Relaxed point defects in LaCu4Al6 (P-6m2)

Each is one defect in a periodic cell, named by the atoms that it adds and removes. Nearby atoms may have rearranged, and its site needn't be the most stable one. Unless it was free, the lattice is the bulk crystal's, which may come from another functional.

One Cu vacancy (Al36Cu23La6), relaxed in r2SCAN:
65
Lattice="3.5217 -6.0997 8.0995 -7.0433 0 8.0995 -3.5217 -6.0997 -8.0995" pbc="T T T"
La -3.524 -6.101 -4.05
Cu -3.504 -8.66 -2.014
Al -1.358 -7.35 -2.01
Al -5.665 -7.34 -2.017
Cu -5.757 -4.812 -2.023
Cu -1.296 -4.836 -2.013
Al -3.522 -3.626 -2.015
Al -4.894 -9.359 0.001
Al -2.011 -9.294 0
La -3.523 -6.099 0
Al 0 -5.811 0
Al -7.057 -5.658 0.001
Al -1.385 -3.282 -0.001
Cu -3.522 -2.033 -0.002
La 0 -0.002 0
Cu -2.209 -10.904 2.014
Al -0.002 -9.701 2.01
Cu -3.503 -8.658 2.013
Al -8.423 -7.336 2.015
Al -5.664 -7.336 2.015
Al -1.357 -7.348 2.01
Cu -8.358 -4.804 2.013
Cu -5.755 -4.808 2.023
Cu -1.296 -4.835 2.014
Al -3.519 -3.624 2.017
Cu -0.002 -2.58 2.023
Al -2.145 -1.236 2.017
Al -3.522 -11.773 4.05
Al -4.912 -9.358 4.037
Cu -7.043 -8.133 4.041
La -3.522 -6.097 4.05
Al -7.048 -5.675 4.037
Al -5.652 -3.263 4.05
Al -1.391 -3.263 4.05
Al 1.395 -3.266 4.037
Cu -3.522 -2.033 4.05
Al -2.131 -9.358 4.063
Cu 0 -8.133 4.058
Al 0.005 -5.675 4.063
Al -8.438 -3.266 4.063
Cu -4.835 -10.904 6.085
Al -7.042 -9.701 6.09
Cu -3.54 -8.658 6.086
Al -5.686 -7.348 6.09
Al -1.38 -7.336 6.085
Al 1.38 -7.336 6.085
Cu -5.748 -4.835 6.085
Cu -1.289 -4.808 6.077
Cu 1.315 -4.804 6.086
Al -3.524 -3.624 6.083
Cu -7.041 -2.58 6.077
Al -4.898 -1.236 6.083
Al -2.15 -9.359 8.099
Al -5.032 -9.294 8.1
La -3.52 -6.099 8.1
Al 0.013 -5.658 8.099
Al -5.658 -3.282 8.1
Cu -3.522 -2.033 8.101
Cu -3.539 -8.66 10.114
Al -5.685 -7.35 10.109
Al -1.379 -7.34 10.116
Cu -5.747 -4.836 10.113
Cu -1.287 -4.812 10.123
Al -3.522 -3.626 10.114
La -3.519 -6.101 12.149
